Relaxed structures from a DFT study of interstitial C at the Lomer edge dislocation in Si (Fd-3m)

They can include metastable forms and reference structures, such as a clean host or a free molecule. Learned potentials proposed many of the starting structures, and made any amorphous part.

The host after the guest has left (Si560), relaxed in r2SCAN:
560
Lattice="19.118 -19.3038 -1.9265 19.1181 19.3038 1.9234 0 0 15.3992" pbc="T T T"
Si 19.161 -17.239 -0.002
Si 21.191 -15.865 -0.003
Si 17.337 -15.839 -0.002
Si 15.874 -11.675 -0.001
Si 19.612 -11.742 -0.002
Si 23.461 -11.739 -0.003
Si 12.091 -11.566 0
Si 21.541 -10.354 -0.003
Si 25.446 -10.382 -0.003
Si 14.021 -10.3 -0.001
Si 17.769 -10.318 -0.002
Si 8.273 -6.455 0
Si 12.11 -6.47 0
Si 15.828 -6.306 -0.001
Si 19.539 -6.195 -0.002
Si 23.405 -6.183 -0.004
Si 27.365 -6.061 -0.005
Si 31.288 -6.056 -0.005
Si 10.196 -5.226 0
Si 6.491 -5.005 0
Si 13.898 -5.022 -0.001
Si 17.589 -4.814 -0.001
Si 21.411 -4.813 -0.003
Si 25.306 -4.768 -0.009
Si 33.338 -4.74 -0.005
Si 29.333 -4.605 -0.008
Si 9.018 -1.23 -0.001
Si 11.404 -1.233 0.001
Si 5.412 -0.755 0
Si 15.02 -0.755 0.004
Si 1.538 -0.7 0
Si 18.932 -0.673 0.019
Si 22.819 -0.664 0.019
Si 35.907 -0.662 -0.002
Si 31.993 -0.566 -0.006
Si 18.843 -18.586 1.923
Si 17.546 -14.483 1.921
Si 21.376 -14.495 1.922
Si 19.507 -13.11 1.921
Si 23.384 -13.141 1.921
Si 15.79 -12.991 1.92
Si 10.174 -9.015 1.922
Si 14.034 -9.011 1.922
Si 17.776 -8.981 1.923
Si 21.547 -8.963 1.922
Si 25.451 -8.948 1.922
Si 29.319 -8.943 1.923
Si 8.255 -7.731 1.923
Si 12.11 -7.749 1.923
Si 15.884 -7.624 1.923
Si 19.627 -7.564 1.922
Si 23.471 -7.584 1.922
Si 27.382 -7.503 1.922
Si 10.203 -3.981 1.924
Si 6.591 -3.704 1.925
Si 13.817 -3.717 1.924
Si 17.415 -3.452 1.923
Si 21.247 -3.442 1.922
Si 25.199 -3.38 1.922
Si 33.469 -3.348 1.923
Si 29.345 -3.153 1.923
Si 8.517 -2.463 1.924
Si 11.896 -2.471 1.924
Si 4.989 -2.087 1.925
Si 15.425 -2.1 1.923
Si 19.237 -2.053 1.923
Si 23.106 -2.048 1.922
Si 27.117 -1.964 1.923
Si 35.568 -2.015 1.922
Si 31.579 -1.905 1.923
Si 25.268 1.736 1.923
Si 7.944 1.9 1.924
Si 12.499 1.899 1.924
Si 3.923 2.028 1.924
Si 16.564 2.043 1.924
Si 20.596 2.147 1.923
Si 27.559 2.117 1.922
Si 34.45 2.11 1.921
Si 30.875 2.5 1.923
Si 10.214 3.109 1.924
Si 6.038 3.343 1.924
Si 14.407 3.347 1.924
Si 18.439 3.458 1.924
Si 32.829 3.726 1.921
Si 22.195 3.878 1.923
Si 24.593 3.891 1.923
Si 29.039 3.892 1.923
Si 8.257 7.473 1.924
Si 12.135 7.475 1.924
Si 16.039 7.574 1.924
Si 19.852 7.612 1.923
Si 23.58 7.654 1.923
Si 27.337 7.745 1.923
Si 10.197 8.913 1.924
Si 14.059 8.93 1.924
Si 17.935 8.991 1.924
Si 21.703 9.024 1.923
Si 25.43 9.032 1.923
Si 29.279 9.003 1.923
Si 23.679 13.015 1.923
Si 16.11 13.144 1.923
Si 19.971 13.13 1.923
Si 18.107 14.512 1.923
Si 21.925 14.505 1.923
Si 19.187 -17.242 3.847
Si 21.205 -15.864 3.847
Si 17.374 -15.839 3.847
Si 15.87 -11.678 3.845
Si 19.61 -11.743 3.846
Si 23.461 -11.74 3.846
Si 12.08 -11.582 3.829
Si 21.54 -10.354 3.846
Si 25.446 -10.383 3.847
Si 14.011 -10.311 3.837
Si 17.766 -10.32 3.845
Si 8.273 -6.458 3.849
Si 12.111 -6.471 3.847
Si 15.828 -6.307 3.847
Si 19.539 -6.195 3.846
Si 23.405 -6.183 3.848
Si 10.197 -5.227 3.848
Si 6.493 -5.005 3.849
Si 13.899 -5.022 3.848
Si 17.589 -4.815 3.846
Si 21.411 -4.814 3.847
Si 9.019 -1.23 3.848
Si 11.405 -1.232 3.846
Si 5.413 -0.753 3.848
Si 15.02 -0.756 3.843
Si 1.537 -0.698 3.848
Si 18.931 -0.674 3.827
Si 22.818 -0.664 3.826
Si 35.906 -0.66 3.845
Si 12.877 0.547 3.847
Si 7.55 0.551 3.848
Si 3.601 0.675 3.849
Si 16.84 0.674 3.843
Si 20.771 0.741 3.832
Si 34.097 0.765 3.847
Si 10.199 4.568 3.849
Si 6.163 4.739 3.848
Si 14.229 4.739 3.848
Si 18.118 4.819 3.848
Si 25.429 5.007 3.824
Si 32.973 5.028 3.842
Si 29.211 5.19 3.82
Si 8.231 6.027 3.848
Si 12.161 6.027 3.848
Si 16.112 6.169 3.847
Si 27.279 6.415 3.806
Si 31.151 6.434 3.826
Si 25.446 10.316 3.849
Si 14.063 10.362 3.85
Si 12.138 11.805 3.85
Si 18.291 15.878 3.849
Si 22.118 15.858 3.849
Si 20.307 17.261 3.848
Si 27.364 -6.061 3.85
Si 31.288 -6.056 3.85
Si 25.305 -4.768 3.853
Si 33.338 -4.74 3.851
Si 29.332 -4.605 3.853
Si 26.788 -0.707 3.934
Si 31.991 -0.564 3.851
Si 24.742 0.628 3.916
Si 28.223 1.094 3.908
Si 30.561 1.232 3.869
Si 21.83 4.986 3.932
Si 19.895 6.3 3.89
Si 23.612 6.432 3.923
Si 17.946 10.371 3.854
Si 21.711 10.353 3.852
Si 16.03 11.747 3.851
Si 23.605 11.706 3.85
Si 19.868 11.768 3.85
Si 24.13 2.073 5.749
Si 27.617 2.441 5.738
Si 22.131 3.48 5.748
Si 25.697 3.711 5.745
Si 27.325 7.71 5.742
Si 18.839 -18.584 5.773
Si 17.564 -14.482 5.772
Si 21.384 -14.495 5.772
Si 19.518 -13.108 5.772
Si 23.389 -13.141 5.771
Si 15.814 -12.984 5.775
Si 10.172 -9.028 5.761
Si 14.03 -9.02 5.765
Si 17.775 -8.982 5.77
Si 21.545 -8.965 5.771
Si 25.45 -8.95 5.773
Si 29.319 -8.945 5.774
Si 12.107 -7.757 5.766
Si 8.267 -7.725 5.779
Si 15.88 -7.629 5.768
Si 19.625 -7.565 5.77
Si 23.469 -7.586 5.773
Si 27.382 -7.506 5.775
Si 10.206 -3.979 5.771
Si 6.591 -3.703 5.772
Si 13.816 -3.717 5.772
Si 17.418 -3.444 5.763
Si 21.247 -3.431 5.764
Si 25.187 -3.384 5.79
Si 33.464 -3.341 5.776
Si 29.353 -3.17 5.798
Si 8.517 -2.464 5.772
Si 11.897 -2.467 5.771
Si 4.989 -2.084 5.774
Si 15.423 -2.096 5.769
Si 19.237 -2.035 5.759
Si 23.101 -2.023 5.767
Si 27.129 -2.007 5.841
Si 35.563 -2.008 5.771
Si 31.572 -1.902 5.78
Si 7.941 1.899 5.773
Si 12.469 1.894 5.772
Si 3.932 2.027 5.774
Si 16.478 2.021 5.77
Si 20.341 2.056 5.767
Si 34.508 2.105 5.771
Si 31.004 2.491 5.781
Si 10.203 3.106 5.772
Si 6.041 3.343 5.773
Si 14.364 3.34 5.771
Si 18.316 3.439 5.768
Si 32.919 3.737 5.775
Si 29.287 3.976 5.764
Si 8.258 7.473 5.774
Si 12.136 7.473 5.774
Si 16.041 7.571 5.776
Si 19.843 7.63 5.813
Si 23.586 7.717 5.83
Si 10.197 8.912 5.774
Si 14.06 8.927 5.775
Si 17.927 9 5.794
Si 21.689 9.046 5.797
Si 29.265 8.985 5.755
Si 25.455 9.051 5.786
Si 23.681 13.015 5.775
Si 16.11 13.145 5.778
Si 19.972 13.129 5.777
Si 18.108 14.512 5.776
Si 21.926 14.506 5.775
Si 19.186 -17.242 7.698
Si 21.206 -15.864 7.697
Si 17.376 -15.836 7.698
Si 15.884 -11.67 7.699
Si 19.616 -11.742 7.697
Si 23.463 -11.74 7.697
Si 12.108 -11.56 7.7
Si 21.543 -10.355 7.696
Si 25.448 -10.385 7.697
Si 14.032 -10.293 7.7
Si 17.776 -10.313 7.699
Si 12.107 -6.483 7.697
Si 8.285 -6.446 7.699
Si 15.826 -6.31 7.693
Si 19.536 -6.193 7.693
Si 23.396 -6.189 7.701
Si 27.36 -6.063 7.702
Si 31.29 -6.062 7.707
Si 10.206 -5.219 7.698
Si 6.497 -5.002 7.698
Si 13.894 -5.028 7.696
Si 17.586 -4.812 7.69
Si 21.407 -4.809 7.692
Si 25.293 -4.776 7.708
Si 33.332 -4.734 7.701
Si 29.334 -4.615 7.714
Si 9.013 -1.233 7.698
Si 11.396 -1.238 7.698
Si 5.411 -0.753 7.699
Si 14.995 -0.765 7.696
Si 1.533 -0.697 7.699
Si 18.873 -0.707 7.695
Si 22.742 -0.68 7.696
Si 35.893 -0.656 7.697
Si 26.685 -0.572 7.698
Si 31.951 -0.54 7.699
Si 12.86 0.546 7.698
Si 7.548 0.551 7.698
Si 3.599 0.676 7.699
Si 16.805 0.667 7.696
Si 20.684 0.712 7.696
Si 24.542 0.756 7.693
Si 34.084 0.774 7.697
Si 28.111 1.242 7.691
Si 30.494 1.251 7.698
Si 10.201 4.565 7.698
Si 6.167 4.738 7.698
Si 14.233 4.735 7.698
Si 18.128 4.808 7.696
Si 21.94 4.824 7.689
Si 25.602 5.015 7.682
Si 33.005 5.035 7.7
Si 29.291 5.228 7.691
Si 8.234 6.025 7.698
Si 12.166 6.025 7.698
Si 16.123 6.165 7.697
Si 19.982 6.209 7.697
Si 23.684 6.326 7.696
Si 27.375 6.471 7.692
Si 31.209 6.468 7.694
Si 25.462 10.325 7.71
Si 14.064 10.361 7.701
Si 17.943 10.377 7.715
Si 21.711 10.364 7.718
Si 23.613 11.706 7.702
Si 12.138 11.803 7.702
Si 16.027 11.751 7.708
Si 19.865 11.775 7.71
Si 18.286 15.886 7.697
Si 22.118 15.864 7.697
Si 20.305 17.266 7.697
Si 18.839 -18.584 9.623
Si 17.564 -14.482 9.623
Si 21.384 -14.495 9.622
Si 19.518 -13.108 9.623
Si 23.389 -13.141 9.622
Si 15.814 -12.984 9.622
Si 10.174 -9.026 9.637
Si 14.034 -9.014 9.632
Si 17.776 -8.977 9.625
Si 21.541 -8.968 9.622
Si 25.448 -8.953 9.622
Si 29.319 -8.949 9.622
Si 12.109 -7.754 9.631
Si 8.268 -7.723 9.619
Si 15.884 -7.62 9.627
Si 19.627 -7.558 9.623
Si 23.464 -7.593 9.622
Si 27.381 -7.511 9.622
Si 10.201 -3.98 9.626
Si 6.588 -3.704 9.624
Si 13.81 -3.722 9.622
Si 17.402 -3.459 9.621
Si 21.229 -3.443 9.621
Si 25.175 -3.364 9.622
Si 33.458 -3.335 9.623
Si 29.323 -3.133 9.622
Si 8.513 -2.465 9.624
Si 11.892 -2.469 9.625
Si 4.987 -2.084 9.624
Si 15.413 -2.101 9.621
Si 19.215 -2.054 9.621
Si 23.074 -2.034 9.622
Si 35.559 -2.008 9.623
Si 27.069 -1.914 9.622
Si 31.561 -1.894 9.623
Si 7.941 1.899 9.624
Si 12.464 1.894 9.623
Si 3.932 2.027 9.624
Si 16.469 2.02 9.623
Si 20.329 2.057 9.622
Si 24.111 2.092 9.622
Si 34.507 2.107 9.622
Si 27.608 2.469 9.622
Si 30.99 2.483 9.623
Si 10.201 3.106 9.623
Si 6.041 3.343 9.623
Si 14.36 3.339 9.623
Si 18.309 3.437 9.623
Si 22.13 3.471 9.622
Si 25.693 3.726 9.623
Si 32.91 3.73 9.622
Si 29.293 3.988 9.623
Si 8.26 7.471 9.623
Si 12.14 7.47 9.623
Si 16.049 7.565 9.623
Si 19.885 7.573 9.623
Si 23.616 7.632 9.623
Si 27.368 7.744 9.623
Si 10.2 8.909 9.623
Si 14.067 8.922 9.622
Si 17.958 8.966 9.623
Si 21.726 8.999 9.622
Si 25.456 9.024 9.623
Si 29.297 9.012 9.623
Si 23.684 13.022 9.622
Si 19.966 13.147 9.623
Si 16.103 13.156 9.625
Si 18.1 14.524 9.624
Si 21.927 14.511 9.623
Si 19.187 -17.242 11.548
Si 21.206 -15.864 11.547
Si 17.375 -15.839 11.548
Si 19.609 -11.743 11.549
Si 23.46 -11.741 11.547
Si 21.538 -10.356 11.548
Si 25.446 -10.385 11.547
Si 17.766 -10.317 11.549
Si 23.397 -6.189 11.542
Si 27.361 -6.063 11.542
Si 31.291 -6.063 11.537
Si 6.493 -5.005 11.549
Si 25.294 -4.776 11.536
Si 33.337 -4.741 11.542
Si 29.336 -4.616 11.53
Si 9.013 -1.233 11.549
Si 5.411 -0.754 11.55
Si 14.995 -0.765 11.548
Si 1.533 -0.697 11.549
Si 18.873 -0.708 11.549
Si 22.742 -0.68 11.548
Si 35.893 -0.656 11.547
Si 26.685 -0.571 11.547
Si 31.951 -0.54 11.546
Si 12.86 0.547 11.549
Si 7.548 0.551 11.549
Si 3.599 0.675 11.549
Si 16.805 0.667 11.548
Si 20.683 0.712 11.548
Si 34.083 0.774 11.546
Si 30.494 1.251 11.549
Si 10.201 4.565 11.549
Si 6.167 4.738 11.548
Si 14.233 4.735 11.549
Si 18.128 4.808 11.549
Si 33.005 5.035 11.545
Si 8.234 6.025 11.549
Si 12.166 6.024 11.549
Si 16.123 6.165 11.549
Si 19.982 6.208 11.548
Si 23.684 6.326 11.549
Si 25.463 10.326 11.536
Si 14.069 10.353 11.547
Si 17.945 10.377 11.532
Si 21.712 10.364 11.527
Si 16.029 11.748 11.54
Si 23.613 11.707 11.542
Si 12.144 11.791 11.548
Si 19.866 11.775 11.536
Si 18.284 15.887 11.55
Si 22.116 15.863 11.548
Si 20.303 17.265 11.548
Si 15.871 -11.676 11.551
Si 12.081 -11.58 11.568
Si 14.012 -10.307 11.558
Si 8.274 -6.457 11.55
Si 12.112 -6.469 11.551
Si 15.83 -6.301 11.553
Si 19.539 -6.19 11.551
Si 10.197 -5.226 11.551
Si 13.899 -5.019 11.551
Si 17.59 -4.806 11.554
Si 21.409 -4.807 11.551
Si 11.396 -1.236 11.55
Si 24.542 0.756 11.551
Si 28.11 1.243 11.554
Si 21.94 4.824 11.556
Si 25.602 5.015 11.564
Si 29.291 5.227 11.556
Si 27.375 6.471 11.554
Si 31.209 6.468 11.552
Si 29.354 -3.17 13.447
Si 27.13 -2.007 13.404
Si 19.844 7.63 13.432
Si 23.586 7.717 13.415
Si 21.69 9.046 13.448
Si 18.844 -18.587 13.472
Si 17.546 -14.483 13.474
Si 21.376 -14.495 13.473
Si 19.506 -13.11 13.473
Si 23.384 -13.142 13.472
Si 15.79 -12.99 13.476
Si 10.174 -9.014 13.477
Si 14.034 -9.011 13.475
Si 17.775 -8.981 13.473
Si 21.546 -8.964 13.472
Si 25.45 -8.949 13.471
Si 29.319 -8.944 13.47
Si 8.255 -7.731 13.476
Si 12.11 -7.749 13.475
Si 15.884 -7.623 13.474
Si 19.626 -7.564 13.472
Si 23.47 -7.585 13.47
Si 27.382 -7.505 13.469
Si 10.203 -3.98 13.475
Si 6.589 -3.705 13.474
Si 13.818 -3.713 13.477
Si 17.419 -3.442 13.483
Si 21.248 -3.43 13.479
Si 25.188 -3.384 13.454
Si 33.467 -3.346 13.467
Si 8.515 -2.464 13.475
Si 11.895 -2.468 13.475
Si 4.988 -2.086 13.474
Si 15.424 -2.093 13.477
Si 19.239 -2.033 13.486
Si 23.102 -2.023 13.478
Si 35.565 -2.012 13.47
Si 31.575 -1.905 13.464
Si 7.941 1.899 13.474
Si 12.469 1.895 13.475
Si 3.932 2.027 13.474
Si 16.478 2.02 13.476
Si 20.341 2.056 13.477
Si 24.13 2.073 13.497
Si 34.508 2.105 13.472
Si 27.618 2.441 13.507
Si 31.004 2.491 13.466
Si 10.203 3.106 13.475
Si 6.041 3.342 13.474
Si 14.365 3.34 13.476
Si 18.316 3.439 13.477
Si 22.131 3.48 13.497
Si 25.697 3.711 13.501
Si 32.919 3.737 13.47
Si 29.287 3.976 13.483
Si 8.257 7.471 13.474
Si 12.137 7.471 13.474
Si 16.043 7.569 13.472
Si 27.325 7.71 13.504
Si 10.198 8.909 13.474
Si 14.062 8.923 13.474
Si 17.928 8.999 13.453
Si 29.265 8.986 13.49
Si 25.455 9.051 13.46
Si 23.68 13.016 13.47
Si 16.111 13.144 13.468
Si 19.972 13.13 13.469
Si 18.107 14.512 13.47
Si 21.926 14.506 13.471
Si 26.788 -0.707 15.312
Si 24.742 0.628 15.329
Si 28.223 1.094 15.336
Si 21.831 4.986 15.313
Si 23.613 6.432 15.322
Si 12.876 0.547 15.399
Si 7.55 0.55 15.399
Si 3.601 0.674 15.399
Si 16.841 0.675 15.403
Si 20.771 0.742 15.413
Si 34.098 0.763 15.395
Si 30.561 1.23 15.377
Si 10.199 4.567 15.399
Si 6.163 4.739 15.398
Si 14.229 4.739 15.399
Si 18.119 4.817 15.398
Si 25.43 5.008 15.422
Si 32.973 5.029 15.402
Si 29.212 5.191 15.426
Si 8.231 6.026 15.399
Si 12.162 6.026 15.4
Si 16.113 6.167 15.401
Si 19.895 6.3 15.355
Si 27.28 6.415 15.44
Si 31.152 6.435 15.418
Si 25.446 10.316 15.397
Si 14.063 10.361 15.396
Si 17.946 10.371 15.392
Si 21.712 10.353 15.393
Si 16.03 11.746 15.395
Si 23.606 11.706 15.395
Si 12.138 11.804 15.395
Si 19.868 11.768 15.395
Si 18.289 15.88 15.397
Si 22.117 15.86 15.397
Si 20.305 17.263 15.397
